Relaxed structures: β-Al0.75In0.25GaO3/β-Al1.5In0.25Ga0.25O3 on β-Ga2O3(001)

Each layer is strained to the substrate's lattice, and an alloy is one ordered cell. In a superlattice, the layers' middles were held while the interfaces relaxed.

A superlattice of the two layers (Al22Ga13In5O60), relaxed in r2SCAN:
100
Lattice="12.254 0 0 0 3.039 0 5.5108 0 27.9505" pbc="T T T"
O 8.063 1.52 0.48
O 1.827 0 0.646
Ga 4.564 1.52 1.066
Ga 10.959 0 1.243
O 5.554 0 1.368
O 11.954 1.52 1.529
In 7.633 0 1.815
Al 1.511 1.52 1.79
O 3.303 1.52 2.44
O 9.676 0 2.606
O 1.363 0 3.168
O 7.565 1.52 3.352
Al 3.166 0 3.794
Al 9.469 1.52 3.976
O 5.034 0 4.091
O 11.311 1.52 4.257
Ga 6.037 1.52 4.412
Ga 12.307 0 4.531
O 2.862 1.52 4.899
O 9.187 0 5.064
O 6.683 1.52 6.097
O 12.745 0 6.329
Ga 3.184 1.52 6.701
Ga 9.583 0 6.863
O 4.175 0 7.003
O 10.587 1.52 7.145
In 6.26 0 7.437
Al 12.395 1.52 7.453
O 1.938 1.52 8.095
O 8.305 0 8.237
O 12.245 0 8.815
O 6.192 1.52 8.983
Al 14.057 0 9.438
Al 8.095 1.52 9.611
O 3.666 0 9.739
O 9.941 1.52 9.892
Ga 4.666 1.52 10.056
Ga 10.938 0 10.182
O 13.745 1.52 10.545
O 7.815 0 10.702
O 5.326 1.52 11.735
O 11.372 0 11.982
Ga 14.066 1.52 12.351
Ga 8.223 0 12.494
O 2.814 0 12.637
O 9.225 1.52 12.77
In 4.907 0 13.076
Al 11.026 1.52 13.108
O 12.81 1.52 13.743
O 6.96 0 13.878
O 10.849 0 14.5
O 4.851 1.52 14.618
Al 12.674 0 15.103
O 14.55 0 15.336
Al 6.776 1.52 15.253
O 8.649 1.52 15.498
Ga 3.292 1.52 15.64
Al 9.539 0 15.761
O 12.415 1.52 16.219
O 6.527 0 16.367
O 3.942 1.52 17.319
O 9.934 0 17.493
Al 12.767 1.52 17.943
Al 6.919 0 18.094
O 13.66 0 18.196
O 7.817 1.52 18.347
Al 9.661 1.52 18.624
In 15.805 0 18.652
O 11.488 1.52 19.22
O 5.659 0 19.39
O 9.518 0 20.03
O 15.774 1.52 20.175
Al 11.342 0 20.608
Al 5.466 1.52 20.781
O 13.22 0 20.873
O 7.332 1.52 21.05
Ga 14.209 1.52 21.194
Al 8.221 0 21.305
O 11.096 1.52 21.735
O 5.209 0 21.896
O 14.875 1.52 22.861
O 8.617 0 23.034
Al 11.436 1.52 23.47
Al 5.591 0 23.627
O 12.326 0 23.738
O 6.485 1.52 23.887
In 14.469 0 24.189
Al 8.325 1.52 24.161
O 10.162 1.52 24.75
O 16.588 0 24.924
O 8.185 0 25.556
O 14.439 1.52 25.707
Al 10.022 0 26.115
Al 16.402 1.52 26.298
O 11.898 0 26.436
O 6.015 1.52 26.615
Ga 12.897 1.52 26.764
Al 6.915 0 26.867
O 9.742 1.52 27.219
O 16.112 0 27.388
